Relaxed surfaces of Sc5SiTe5 (C2/m)

Miller indices refer to the conventional cell with roughly a = 13.0 Å, b = 5.8 Å, c = 8.2 Å, beta = 108.7°. A slab's termination, or an adsorbate's site, needn't be the most stable one. Unless it was free, the lattice is the bulk crystal's, which may come from another functional.

A (010) slab (20 Sc, 4 Si and 20 Te atoms), relaxed in r2SCAN+rVV10:
44
Lattice="8.1328 0 0 -3.993 12.2396 0 0 0 23.5684" pbc="T T F"
Te -1.996 6.12 6.898
Te 2.031 2.1 7.252
Te 6.181 2.16 7.283
Te -2.041 10.08 7.283
Te 2.109 10.139 7.252
Sc 0.13 4.244 7.633
Sc 3.977 4.224 7.632
Si 2.07 6.12 7.581
Sc 0.163 8.015 7.632
Sc 4.01 7.996 7.633
Sc 0 0 7.749
Te 4.066 0 10.206
Sc 1.944 1.914 10.212
Sc 6.203 1.895 10.212
Sc -2.063 10.345 10.212
Sc 2.196 10.326 10.212
Si 0 0 10.373
Te 4.108 4.027 10.409
Te -0.041 4.114 10.434
Sc 2.07 6.12 10.395
Te 4.181 8.126 10.434
Te 0.032 8.213 10.409
Te 2.111 2.006 13.135
Te 2.029 10.234 13.135
Sc 0 0 13.173
Te 6.095 2.093 13.159
Si 2.07 6.12 13.195
Te -1.955 10.147 13.159
Sc 0.126 4.206 13.356
Sc 4 4.225 13.357
Te -1.996 6.12 13.363
Sc 0.14 8.014 13.357
Sc 4.014 8.033 13.356
Sc 2.07 6.12 15.82
Sc 1.94 1.876 15.936
Sc 6.226 1.895 15.936
Sc -2.086 10.344 15.936
Sc 2.2 10.363 15.936
Si 0 0 15.988
Te 0.039 4.02 16.316
Te 4.022 3.96 16.285
Te 4.101 8.22 16.316
Te 0.118 8.28 16.285
Te 4.066 0 16.67

A (001) slab (20 Sc, 4 Si and 20 Te atoms), relaxed in r2SCAN+rVV10:
44
Lattice="7.0771 0 0 -2.3582 10.5507 0 0 0 30.3082" pbc="T T F"
Te 2.272 2.142 7.378
Te 5.836 0.449 8.624
Te 1.093 5.918 8.648
Sc 0.22 3.046 8.92
Sc 2.353 8.44 9.179
Te 4.758 4.269 9.846
Sc 3.383 1.664 9.856
Te -0.089 9.485 9.961
Sc -1.183 6.859 10.315
Sc 7.022 0.008 11.289
Si 1.212 2.624 11.313
Sc 2.376 5.279 11.25
Si 3.596 7.881 11.362
Te 4.664 1.081 12.541
Sc 6.063 3.607 12.476
Sc 1.358 8.898 12.562
Te 0.081 6.289 12.782
Sc 2.26 2.149 13.744
Te 3.603 4.716 13.825
Sc 4.646 7.423 13.805
Te -1.118 9.998 13.863
Te -0.052 3.104 15.129
Te 2.393 8.51 15.179
Te 3.458 1.616 16.445
Sc 4.771 4.191 16.503
Te -1.262 6.898 16.483
Sc 0.081 9.465 16.564
Te 2.259 5.325 17.527
Sc 0.982 2.717 17.747
Sc 3.355 8.007 17.833
Te -2.324 10.533 17.767
Si 5.821 3.734 18.946
Sc 4.754 1.056 19.019
Si 1.128 8.99 18.995
Sc -0.036 6.336 19.058
Sc 3.523 4.756 19.993
Te 2.429 2.129 20.347
Te 4.659 7.346 20.462
Sc -1.043 9.95 20.452
Sc -0.013 3.174 21.129
Sc 2.12 8.568 21.388
Te 5.94 0.615 21.684
Te 1.247 5.697 21.66
Te 0.068 9.472 22.93

A (20-1) slab (10 Sc, 2 Si and 10 Te atoms), relaxed in r2SCAN+rVV10 with the first 11 atoms held:
22
Lattice="5.7789 0 0 2.8895 8.6146 0 0 0 23.8029" pbc="T T F"
Sc 2.889 0.006 10.212
Te 5.779 0.039 10.411
Te 2.889 2.862 10.394
Te 5.779 5.685 10.376
Sc 2.889 5.718 10.575
Te 2.889 0.024 13.228
Sc 2.889 3.036 13.25
Te 5.779 2.809 13.338
Si 2.889 5.724 13.283
Sc 5.779 5.724 13.283
Sc 2.889 8.412 13.316
Te 5.779 2.908 6.948
Te 2.889 5.727 7.351
Si 5.779 8.608 7.499
Sc 5.779 0.053 7.6
Sc 2.889 2.651 7.614
Sc 5.779 5.95 7.601
Sc 2.889 5.776 15.878
Sc 5.779 2.754 16.112
Te 2.889 8.576 16.228
Te 2.889 2.895 16.271
Te 5.779 5.647 16.295
